Relaxed structures from a DFT study of AlMe2Cl adsorbed on bare Ru(0001)

They can include metastable forms and reference structures, such as a clean host or a free molecule. Learned potentials proposed many of the starting structures, and made any amorphous part.

A slab (AlC2ClH6Ru64), relaxed in r2SCAN+rVV10 with the first 32 atoms held:
74
Lattice="10.788 0 0 -5.394 9.3427 0 0 0 27" pbc="T T F"
Ru 0 1.557 5
Ru 2.697 1.557 5
Ru 5.394 1.557 5
Ru 8.091 1.557 5
Ru -1.349 3.893 5
Ru 1.349 3.893 5
Ru 4.045 3.893 5
Ru 6.743 3.893 5
Ru -2.697 6.229 5
Ru 0 6.229 5
Ru 2.697 6.229 5
Ru 5.394 6.229 5
Ru -4.045 8.564 5
Ru -1.349 8.564 5
Ru 1.349 8.564 5
Ru 4.045 8.564 5
Ru 1.349 0.779 7.126
Ru 4.045 0.779 7.126
Ru 6.743 0.779 7.126
Ru 9.44 0.779 7.126
Ru 0 3.114 7.126
Ru 2.697 3.114 7.126
Ru 5.394 3.114 7.126
Ru 8.091 3.114 7.126
Ru -1.349 5.45 7.126
Ru 1.349 5.45 7.126
Ru 4.045 5.45 7.126
Ru 6.743 5.45 7.126
Ru -2.697 7.786 7.126
Ru 0 7.786 7.126
Ru 2.697 7.786 7.126
Ru 5.394 7.786 7.126
Ru 2.715 1.548 9.222
Ru 0.005 1.554 9.225
Ru 5.408 1.552 9.25
Ru 1.355 3.89 9.241
Ru -2.695 6.228 9.231
Ru 0.013 6.218 9.239
Ru 2.705 6.222 9.245
Ru -4.035 8.569 9.25
Ru -1.35 8.569 9.246
Ru 8.094 1.556 9.256
Ru -1.339 3.885 9.252
Ru 4.054 3.891 9.253
Ru 6.753 3.885 9.253
Ru 5.407 6.226 9.252
Ru 1.367 8.558 9.262
Ru 4.053 8.559 9.253
Ru 1.351 0.841 11.293
Ru 4.054 0.789 11.299
Ru 6.749 0.775 11.298
Ru 9.442 0.797 11.291
Ru 0.021 3.088 11.293
Ru 2.691 3.101 11.295
Ru 5.396 3.108 11.293
Ru 8.095 3.1 11.295
Ru 1.371 5.444 11.291
Ru 4.041 5.417 11.289
Ru 6.719 5.397 11.286
Ru -1.359 5.457 11.318
Ru 0.038 7.806 11.277
Ru 2.684 7.786 11.292
Ru 5.377 7.766 11.342
Ru -2.626 7.729 11.385
H -1.428 5.702 13.185
C -1.982 6.726 13.209
Al -3.748 8.919 13.408
H -1.267 7.324 13.785
Cl 5.218 7.578 13.809
H -2.815 6.452 13.87
H 3.391 0.462 15.038
C 2.393 0.028 15.148
H 1.764 0.772 15.645
H -2.933 8.501 15.806

A slab (AlC2ClH6Ru64), relaxed in r2SCAN+rVV10 with the first 32 atoms held:
74
Lattice="10.788 0 0 -5.394 9.3427 0 0 0 27" pbc="T T F"
Ru 0 1.557 5
Ru 2.697 1.557 5
Ru 5.394 1.557 5
Ru 8.091 1.557 5
Ru -1.349 3.893 5
Ru 1.349 3.893 5
Ru 4.045 3.893 5
Ru 6.743 3.893 5
Ru -2.697 6.229 5
Ru 0 6.229 5
Ru 2.697 6.229 5
Ru 5.394 6.229 5
Ru -4.045 8.564 5
Ru -1.349 8.564 5
Ru 1.349 8.564 5
Ru 4.045 8.564 5
Ru 1.349 0.779 7.126
Ru 4.045 0.779 7.126
Ru 6.743 0.779 7.126
Ru 9.44 0.779 7.126
Ru 0 3.114 7.126
Ru 2.697 3.114 7.126
Ru 5.394 3.114 7.126
Ru 8.091 3.114 7.126
Ru -1.349 5.45 7.126
Ru 1.349 5.45 7.126
Ru 4.045 5.45 7.126
Ru 6.743 5.45 7.126
Ru -2.697 7.786 7.126
Ru 0 7.786 7.126
Ru 2.697 7.786 7.126
Ru 5.394 7.786 7.126
Ru 2.707 1.562 9.249
Ru 5.392 1.561 9.247
Ru 1.353 3.889 9.225
Ru 4.064 3.884 9.222
Ru 6.756 3.887 9.25
Ru 2.703 6.226 9.241
Ru -1.347 8.563 9.231
Ru 1.361 8.554 9.239
Ru 4.053 8.557 9.245
Ru 0.008 1.552 9.253
Ru 8.11 1.551 9.262
Ru -1.345 3.892 9.256
Ru -2.687 6.221 9.253
Ru 0.009 6.22 9.252
Ru 5.402 6.226 9.253
Ru -4.032 8.561 9.252
Ru 1.331 0.758 11.341
Ru 6.781 0.799 11.277
Ru 9.427 0.779 11.292
Ru 0.002 3.132 11.291
Ru 5.403 3.125 11.298
Ru 8.097 3.111 11.298
Ru 2.7 3.177 11.293
Ru -1.344 5.436 11.295
Ru 1.369 5.424 11.293
Ru 4.039 5.437 11.295
Ru 6.744 5.444 11.293
Ru -2.721 7.732 11.286
Ru -0.011 7.793 11.318
Ru 2.719 7.779 11.291
Ru 5.39 7.752 11.289
Ru 4.116 0.722 11.385
H -0.08 8.038 13.185
C -0.627 9.066 13.209
Al 2.987 1.908 13.407
H 5.487 0.32 13.779
Cl 1.169 0.56 13.806
H -1.457 8.797 13.876
H 4.719 2.81 15.043
C 3.727 2.363 15.15
H 3.087 3.096 15.649
H 3.807 1.491 15.804

A slab (AlC2ClH6Ru64), relaxed in r2SCAN+rVV10 with the first 32 atoms held:
74
Lattice="10.788 0 0 -5.394 9.3427 0 0 0 27" pbc="T T F"
Ru 0 1.557 5
Ru 2.697 1.557 5
Ru 5.394 1.557 5
Ru 8.091 1.557 5
Ru -1.349 3.893 5
Ru 1.349 3.893 5
Ru 4.045 3.893 5
Ru 6.743 3.893 5
Ru -2.697 6.229 5
Ru 0 6.229 5
Ru 2.697 6.229 5
Ru 5.394 6.229 5
Ru -4.045 8.564 5
Ru -1.349 8.564 5
Ru 1.349 8.564 5
Ru 4.045 8.564 5
Ru 1.349 0.779 7.126
Ru 4.045 0.779 7.126
Ru 6.743 0.779 7.126
Ru 9.44 0.779 7.126
Ru 0 3.114 7.126
Ru 2.697 3.114 7.126
Ru 5.394 3.114 7.126
Ru 8.091 3.114 7.126
Ru -1.349 5.45 7.126
Ru 1.349 5.45 7.126
Ru 4.045 5.45 7.126
Ru 6.743 5.45 7.126
Ru -2.697 7.786 7.126
Ru 0 7.786 7.126
Ru 2.697 7.786 7.126
Ru 5.394 7.786 7.126
Ru 1.358 3.89 9.245
Ru 6.754 3.884 9.25
Ru -2.701 6.228 9.246
Ru 0.015 6.223 9.239
Ru 2.703 6.225 9.241
Ru 5.411 6.217 9.221
Ru -1.347 8.563 9.231
Ru 4.051 8.562 9.226
Ru 2.706 1.547 9.252
Ru 0.008 1.553 9.253
Ru 5.406 1.553 9.253
Ru 8.094 1.555 9.256
Ru -1.334 3.88 9.261
Ru 4.052 3.887 9.253
Ru -4.044 8.553 9.25
Ru 1.36 8.561 9.252
Ru 1.357 0.804 11.341
Ru 4.08 0.826 11.286
Ru 6.757 0.783 11.295
Ru 9.425 0.768 11.291
Ru -0.007 3.126 11.292
Ru 2.724 3.135 11.288
Ru 5.401 3.117 11.293
Ru 8.098 3.111 11.298
Ru -1.347 5.407 11.276
Ru 1.365 5.435 11.29
Ru 6.739 5.439 11.298
Ru 4.054 5.463 11.295
Ru -0.011 7.792 11.318
Ru 2.73 7.781 11.293
Ru 5.341 7.752 11.294
Ru -2.612 7.754 11.387
C -1.421 7.712 13.211
H -0.256 7.735 13.184
Al -4.203 8.14 13.407
Cl 1.436 1.047 13.806
H -1.584 6.799 13.794
H -1.593 8.577 13.864
H 6.684 6.199 15.055
C 6.569 7.281 15.154
H 5.614 7.464 15.656
H -3.426 7.659 15.805

A slab (AlC2ClH6Ru64), relaxed in r2SCAN+rVV10 with the first 32 atoms held:
74
Lattice="10.788 0 0 -5.394 9.3427 0 0 0 27" pbc="T T F"
Ru 0 1.557 5
Ru 2.697 1.557 5
Ru 5.394 1.557 5
Ru 8.091 1.557 5
Ru -1.349 3.893 5
Ru 1.349 3.893 5
Ru 4.045 3.893 5
Ru 6.743 3.893 5
Ru -2.697 6.229 5
Ru 0 6.229 5
Ru 2.697 6.229 5
Ru 5.394 6.229 5
Ru -4.045 8.564 5
Ru -1.349 8.564 5
Ru 1.349 8.564 5
Ru 4.045 8.564 5
Ru 1.349 0.779 7.126
Ru 4.045 0.779 7.126
Ru 6.743 0.779 7.126
Ru 9.44 0.779 7.126
Ru 0 3.114 7.126
Ru 2.697 3.114 7.126
Ru 5.394 3.114 7.126
Ru 8.091 3.114 7.126
Ru -1.349 5.45 7.126
Ru 1.349 5.45 7.126
Ru 4.045 5.45 7.126
Ru 6.743 5.45 7.126
Ru -2.697 7.786 7.126
Ru 0 7.786 7.126
Ru 2.697 7.786 7.126
Ru 5.394 7.786 7.126
Ru 0.011 1.557 9.245
Ru -1.345 3.885 9.249
Ru 1.361 3.883 9.233
Ru 4.043 3.882 9.238
Ru 6.755 3.891 9.249
Ru -2.693 6.228 9.246
Ru 0.007 6.23 9.227
Ru 2.707 6.223 9.243
Ru 5.405 6.23 9.23
Ru 4.044 8.548 9.248
Ru -4.03 8.561 9.247
Ru 1.366 8.554 9.234
Ru 2.714 1.55 9.259
Ru 5.401 1.552 9.251
Ru 8.093 1.561 9.255
Ru -1.348 8.567 9.257
Ru 1.361 0.778 11.305
Ru 4.048 0.786 11.292
Ru 6.742 0.754 11.322
Ru 9.475 0.794 11.29
Ru 2.714 3.134 11.302
Ru 5.383 3.134 11.291
Ru 8.095 3.147 11.291
Ru 0.008 3.159 11.289
Ru -1.345 5.447 11.291
Ru 1.289 5.418 11.301
Ru 4.108 5.424 11.294
Ru 6.743 5.435 11.296
Ru -2.674 7.759 11.29
Ru -0.023 7.767 11.288
Ru 5.407 7.786 11.31
Ru 2.64 7.827 11.408
Cl 0.033 0.032 13.245
H 6.914 0.573 13.209
C 1.872 8.81 13.197
Al 2.724 5.925 13.282
H 1.049 8.298 13.711
H 2.72 8.887 13.886
C 2.696 6.049 15.224
H 1.717 6.366 15.592
H 3.442 6.766 15.578
H 2.925 5.08 15.672

A slab (AlC2ClH6Ru64), relaxed in r2SCAN+rVV10 with the first 32 atoms held:
74
Lattice="10.788 0 0 -5.394 9.3427 0 0 0 27" pbc="T T F"
Ru 0 1.557 5
Ru 2.697 1.557 5
Ru 5.394 1.557 5
Ru 8.091 1.557 5
Ru -1.349 3.893 5
Ru 1.349 3.893 5
Ru 4.045 3.893 5
Ru 6.743 3.893 5
Ru -2.697 6.229 5
Ru 0 6.229 5
Ru 2.697 6.229 5
Ru 5.394 6.229 5
Ru -4.045 8.564 5
Ru -1.349 8.564 5
Ru 1.349 8.564 5
Ru 4.045 8.564 5
Ru 1.349 0.779 7.126
Ru 4.045 0.779 7.126
Ru 6.743 0.779 7.126
Ru 9.44 0.779 7.126
Ru 0 3.114 7.126
Ru 2.697 3.114 7.126
Ru 5.394 3.114 7.126
Ru 8.091 3.114 7.126
Ru -1.349 5.45 7.126
Ru 1.349 5.45 7.126
Ru 4.045 5.45 7.126
Ru 6.743 5.45 7.126
Ru -2.697 7.786 7.126
Ru 0 7.786 7.126
Ru 2.697 7.786 7.126
Ru 5.394 7.786 7.126
Ru 0.005 1.548 9.246
Ru 2.71 1.546 9.243
Ru 5.401 1.552 9.25
Ru 1.357 3.887 9.234
Ru 6.75 3.887 9.248
Ru -2.697 6.227 9.243
Ru 0.009 6.224 9.233
Ru 2.706 6.224 9.236
Ru 5.41 6.224 9.241
Ru -1.347 8.565 9.245
Ru 4.057 8.565 9.247
Ru 8.104 1.55 9.251
Ru -1.336 3.889 9.253
Ru 4.05 3.89 9.254
Ru -4.037 8.563 9.288
Ru 1.359 8.555 9.257
Ru 4.087 0.8 11.289
Ru 6.746 0.767 11.291
Ru 9.412 0.795 11.291
Ru -0.013 3.131 11.283
Ru 2.72 3.131 11.281
Ru 5.392 3.112 11.293
Ru 8.105 3.115 11.291
Ru -1.338 5.42 11.278
Ru 1.35 5.445 11.291
Ru 4.044 5.419 11.282
Ru 6.744 5.397 11.285
Ru 0.028 7.792 11.279
Ru 2.679 7.792 11.285
Ru 1.352 0.874 11.372
Ru -2.608 7.732 11.386
Ru 5.314 7.731 11.356
Al -3.934 8.578 13.264
H 1.367 2.004 13.376
C -2.234 7.456 13.701
H -2.206 6.37 13.789
H -1.232 7.873 13.806
Cl 5.103 7.392 13.904
C 1.442 1.084 13.986
H 2.373 1.206 14.549
H 0.575 1.124 14.652
H -2.72 7.756 14.664

A slab (AlC2ClH6Ru64), relaxed in rev-vdW-DF2 with the first 32 atoms held:
74
Lattice="10.8452 0 0 -5.4226 9.3922 0 0 0 27.1431" pbc="T T F"
Ru 0 1.565 5.026
Ru 2.711 1.565 5.026
Ru 5.423 1.565 5.026
Ru 8.134 1.565 5.026
Ru -1.356 3.914 5.026
Ru 1.356 3.914 5.026
Ru 4.066 3.914 5.026
Ru 6.779 3.914 5.026
Ru -2.711 6.262 5.026
Ru 0 6.262 5.026
Ru 2.711 6.262 5.026
Ru 5.423 6.262 5.026
Ru -4.066 8.609 5.026
Ru -1.356 8.609 5.026
Ru 1.356 8.609 5.026
Ru 4.066 8.609 5.026
Ru 1.356 0.783 7.164
Ru 4.066 0.783 7.164
Ru 6.779 0.783 7.164
Ru 9.49 0.783 7.164
Ru 0 3.131 7.164
Ru 2.711 3.131 7.164
Ru 5.423 3.131 7.164
Ru 8.134 3.131 7.164
Ru -1.356 5.479 7.164
Ru 1.356 5.479 7.164
Ru 4.066 5.479 7.164
Ru 6.779 5.479 7.164
Ru -2.711 7.827 7.164
Ru 0 7.827 7.164
Ru 2.711 7.827 7.164
Ru 5.423 7.827 7.164
Ru 0.008 1.564 9.295
Ru 2.722 1.564 9.303
Ru 5.429 1.56 9.281
Ru 8.137 1.564 9.298
Ru -1.341 3.909 9.291
Ru 1.355 3.91 9.293
Ru 4.074 3.91 9.284
Ru 6.787 3.91 9.281
Ru -2.701 6.263 9.293
Ru 0.003 6.26 9.349
Ru 2.714 6.264 9.293
Ru 5.429 6.253 9.302
Ru -4.055 8.603 9.299
Ru -1.352 8.601 9.293
Ru 1.367 8.6 9.291
Ru 4.072 8.604 9.295
Ru 4.053 0.799 11.341
Ru 6.804 0.806 11.34
Ru 0.002 3.083 11.349
Ru 2.72 3.102 11.343
Ru 8.127 3.097 11.341
Ru 4.097 5.486 11.343
Ru 6.757 5.484 11.341
Ru 2.754 7.85 11.349
Ru 1.366 0.783 11.352
Ru 9.488 0.784 11.352
Ru 5.427 3.128 11.35
Ru -1.425 5.431 11.438
Ru 1.435 5.433 11.41
Ru -2.737 7.842 11.352
Ru 5.428 7.818 11.352
Ru 0.007 7.911 11.438
H -2.461 4.726 13.38
Al -0.077 6.307 13.392
H 0.106 9.161 13.384
Cl 1.811 5.219 13.922
C -1.67 5.233 13.979
C 0.05 8.222 13.982
H -1.223 4.429 14.587
H -2.227 5.946 14.61
H 0.962 8.233 14.599
H -0.852 8.35 14.603

A slab (AlC2ClH6Ru64), relaxed in vdW-DF2 with the first 32 atoms held:
74
Lattice="11.1785 0 0 -5.5893 9.6809 0 0 0 27.9774" pbc="T T F"
Ru 0 1.613 5.181
Ru 2.795 1.613 5.181
Ru 5.589 1.613 5.181
Ru 8.384 1.613 5.181
Ru -1.398 4.034 5.181
Ru 1.398 4.034 5.181
Ru 4.191 4.034 5.181
Ru 6.987 4.034 5.181
Ru -2.795 6.455 5.181
Ru 0 6.455 5.181
Ru 2.795 6.455 5.181
Ru 5.589 6.455 5.181
Ru -4.191 8.874 5.181
Ru -1.398 8.874 5.181
Ru 1.398 8.874 5.181
Ru 4.191 8.874 5.181
Ru 1.398 0.807 7.384
Ru 4.191 0.807 7.384
Ru 6.987 0.807 7.384
Ru 9.782 0.807 7.384
Ru 0 3.227 7.384
Ru 2.795 3.227 7.384
Ru 5.589 3.227 7.384
Ru 8.384 3.227 7.384
Ru -1.398 5.647 7.384
Ru 1.398 5.647 7.384
Ru 4.191 5.647 7.384
Ru 6.987 5.647 7.384
Ru -2.795 8.068 7.384
Ru 0 8.068 7.384
Ru 2.795 8.068 7.384
Ru 5.589 8.068 7.384
Ru 0.007 1.611 9.585
Ru 2.803 1.613 9.586
Ru 5.597 1.609 9.575
Ru 8.388 1.611 9.582
Ru -1.388 4.028 9.567
Ru 1.399 4.034 9.585
Ru 4.198 4.03 9.573
Ru 6.994 4.029 9.575
Ru 5.594 6.447 9.586
Ru -2.785 6.451 9.58
Ru 0.002 6.453 9.606
Ru 2.795 6.452 9.585
Ru -4.188 8.872 9.577
Ru -1.39 8.868 9.58
Ru 1.407 8.869 9.567
Ru 4.198 8.87 9.584
Ru 1.403 0.807 11.702
Ru 4.199 0.805 11.697
Ru 6.989 0.804 11.698
Ru 9.779 0.808 11.704
Ru -0.008 3.191 11.697
Ru 2.806 3.195 11.692
Ru 5.591 3.226 11.702
Ru 8.388 3.226 11.698
Ru 6.991 5.642 11.697
Ru -1.426 5.654 11.732
Ru 4.226 5.654 11.692
Ru -2.805 8.073 11.701
Ru -0.02 8.089 11.732
Ru 2.822 8.092 11.696
Ru 5.591 8.063 11.701
Ru 1.42 5.634 11.765
Al -0.35 6.654 14.178
Cl 1.675 5.485 14.319
H -1.8 4.466 14.687
H 0.821 9.004 14.688
C -1.707 5.484 15.066
H -2.698 5.945 15.066
C -0.016 8.415 15.066
H -0.91 9.044 15.065
H -1.359 5.42 16.106
H 0.213 8.145 16.106

A slab (AlC2ClH6Ru64), relaxed in rev-vdW-DF2 with the first 32 atoms held:
74
Lattice="10.8452 0 0 -5.4226 9.3922 0 0 0 27.1431" pbc="T T F"
Ru 0 1.565 5.026
Ru 2.711 1.565 5.026
Ru 5.423 1.565 5.026
Ru 8.134 1.565 5.026
Ru -1.356 3.914 5.026
Ru 1.356 3.914 5.026
Ru 4.066 3.914 5.026
Ru 6.779 3.914 5.026
Ru -2.711 6.262 5.026
Ru 0 6.262 5.026
Ru 2.711 6.262 5.026
Ru 5.423 6.262 5.026
Ru -4.066 8.609 5.026
Ru -1.356 8.609 5.026
Ru 1.356 8.609 5.026
Ru 4.066 8.609 5.026
Ru 1.356 0.783 7.164
Ru 4.066 0.783 7.164
Ru 6.779 0.783 7.164
Ru 9.49 0.783 7.164
Ru 0 3.131 7.164
Ru 2.711 3.131 7.164
Ru 5.423 3.131 7.164
Ru 8.134 3.131 7.164
Ru -1.356 5.479 7.164
Ru 1.356 5.479 7.164
Ru 4.066 5.479 7.164
Ru 6.779 5.479 7.164
Ru -2.711 7.827 7.164
Ru 0 7.827 7.164
Ru 2.711 7.827 7.164
Ru 5.423 7.827 7.164
Ru 0.005 1.56 9.294
Ru 2.725 1.559 9.295
Ru 5.424 1.558 9.292
Ru 8.142 1.568 9.297
Ru -1.361 3.913 9.298
Ru 1.365 3.914 9.278
Ru 4.077 3.912 9.301
Ru 6.792 3.901 9.3
Ru 0.013 6.248 9.291
Ru -2.697 6.266 9.292
Ru 2.71 6.259 9.279
Ru 5.429 6.267 9.299
Ru -4.061 8.598 9.302
Ru -1.361 8.615 9.275
Ru 1.367 8.608 9.293
Ru 4.085 8.606 9.275
Ru 4.102 0.756 11.349
Ru -2.693 7.817 11.349
Ru 1.357 0.775 11.367
Ru 6.782 0.767 11.362
Ru 9.459 0.763 11.352
Ru -0.003 3.133 11.368
Ru 2.692 3.12 11.357
Ru 5.44 3.147 11.38
Ru 8.154 3.108 11.354
Ru -1.341 5.493 11.355
Ru 1.356 5.495 11.371
Ru 4.095 5.477 11.382
Ru 6.765 5.468 11.38
Ru -0.033 7.84 11.368
Ru 2.743 7.841 11.368
Ru 5.415 7.848 11.353
C 5.429 4.694 13.075
Cl 1.366 2.344 13.294
Al 1.325 7.142 13.386
H 5.432 3.648 13.492
H 4.538 5.201 13.528
H 6.329 5.202 13.514
C 1.367 7.1 15.344
H 1.793 6.151 15.703
H 1.981 7.924 15.738
H 0.352 7.198 15.757

A slab (AlC2ClH6Ru64), relaxed in vdW-DF2 with the first 32 atoms held:
74
Lattice="11.1785 0 0 -5.5893 9.6809 0 0 0 27.9774" pbc="T T F"
Ru 0 1.613 5.181
Ru 2.795 1.613 5.181
Ru 5.589 1.613 5.181
Ru 8.384 1.613 5.181
Ru -1.398 4.034 5.181
Ru 1.398 4.034 5.181
Ru 4.191 4.034 5.181
Ru 6.987 4.034 5.181
Ru -2.795 6.455 5.181
Ru 0 6.455 5.181
Ru 2.795 6.455 5.181
Ru 5.589 6.455 5.181
Ru -4.191 8.874 5.181
Ru -1.398 8.874 5.181
Ru 1.398 8.874 5.181
Ru 4.191 8.874 5.181
Ru 1.398 0.807 7.384
Ru 4.191 0.807 7.384
Ru 6.987 0.807 7.384
Ru 9.782 0.807 7.384
Ru 0 3.227 7.384
Ru 2.795 3.227 7.384
Ru 5.589 3.227 7.384
Ru 8.384 3.227 7.384
Ru -1.398 5.647 7.384
Ru 1.398 5.647 7.384
Ru 4.191 5.647 7.384
Ru 6.987 5.647 7.384
Ru -2.795 8.068 7.384
Ru 0 8.068 7.384
Ru 2.795 8.068 7.384
Ru 5.589 8.068 7.384
Ru 0.005 1.608 9.579
Ru 2.808 1.606 9.581
Ru 5.59 1.607 9.579
Ru 8.392 1.615 9.578
Ru -1.401 4.033 9.586
Ru 1.406 4.033 9.559
Ru 4.201 4.031 9.591
Ru 7 4.021 9.586
Ru 0.014 6.443 9.579
Ru -2.782 6.458 9.581
Ru 2.792 6.453 9.572
Ru 5.595 6.46 9.584
Ru -4.186 8.866 9.592
Ru -1.403 8.88 9.555
Ru 1.408 8.87 9.582
Ru 4.21 8.872 9.554
Ru 1.4 0.793 11.712
Ru 4.234 0.777 11.692
Ru 6.991 0.795 11.705
Ru 9.745 0.786 11.695
Ru -0.01 3.235 11.712
Ru 2.778 3.219 11.698
Ru 5.609 3.245 11.723
Ru 8.405 3.201 11.696
Ru 4.224 5.645 11.723
Ru 6.973 5.636 11.722
Ru -1.385 5.662 11.7
Ru 1.396 5.66 11.723
Ru -2.773 8.055 11.695
Ru -0.038 8.083 11.729
Ru 2.832 8.086 11.728
Ru 5.577 8.088 11.695
C 5.594 4.834 13.572
Al 1.37 7.343 13.749
Cl 1.422 2.419 13.76
H 5.595 3.805 13.969
H 4.71 5.338 13.995
H 6.482 5.34 13.986
C 1.407 7.292 15.722
H 1.778 6.325 16.073
H 0.405 7.442 16.133
H 2.061 8.073 16.12

A slab (Ru64), relaxed in vdW-DF2 with the first 32 atoms held:
64
Lattice="11.1785 0 0 -5.5893 9.6809 0 0 0 27.9774" pbc="T T F"
Ru 0 1.613 5.181
Ru 2.795 1.613 5.181
Ru 5.589 1.613 5.181
Ru 8.384 1.613 5.181
Ru -1.398 4.034 5.181
Ru 1.398 4.034 5.181
Ru 4.191 4.034 5.181
Ru 6.987 4.034 5.181
Ru -2.795 6.455 5.181
Ru 0 6.455 5.181
Ru 2.795 6.455 5.181
Ru 5.589 6.455 5.181
Ru -4.191 8.874 5.181
Ru -1.398 8.874 5.181
Ru 1.398 8.874 5.181
Ru 4.191 8.874 5.181
Ru 1.398 0.807 7.384
Ru 4.191 0.807 7.384
Ru 6.987 0.807 7.384
Ru 9.782 0.807 7.384
Ru 0 3.227 7.384
Ru 2.795 3.227 7.384
Ru 5.589 3.227 7.384
Ru 8.384 3.227 7.384
Ru -1.398 5.647 7.384
Ru 1.398 5.647 7.384
Ru 4.191 5.647 7.384
Ru 6.987 5.647 7.384
Ru -2.795 8.068 7.384
Ru 0 8.068 7.384
Ru 2.795 8.068 7.384
Ru 5.589 8.068 7.384
Ru 0.007 1.61 9.581
Ru 2.8 1.609 9.581
Ru 5.595 1.61 9.581
Ru 8.391 1.61 9.581
Ru -1.391 4.03 9.58
Ru 1.404 4.03 9.58
Ru 4.199 4.03 9.58
Ru 6.993 4.03 9.581
Ru -2.788 6.451 9.581
Ru 0.007 6.45 9.58
Ru 2.801 6.451 9.58
Ru 5.596 6.451 9.581
Ru -4.186 8.871 9.58
Ru -1.391 8.87 9.581
Ru 1.404 8.871 9.579
Ru 4.199 8.87 9.581
Ru 1.401 0.809 11.706
Ru 4.196 0.805 11.705
Ru 6.989 0.804 11.705
Ru 9.783 0.806 11.705
Ru 0.002 3.224 11.705
Ru 2.796 3.224 11.705
Ru 5.59 3.227 11.705
Ru 8.388 3.225 11.705
Ru -1.396 5.648 11.704
Ru 1.4 5.646 11.703
Ru 4.195 5.648 11.705
Ru 6.989 5.645 11.705
Ru -2.79 8.065 11.706
Ru 0 8.066 11.704
Ru 2.798 8.067 11.705
Ru 5.589 8.063 11.706
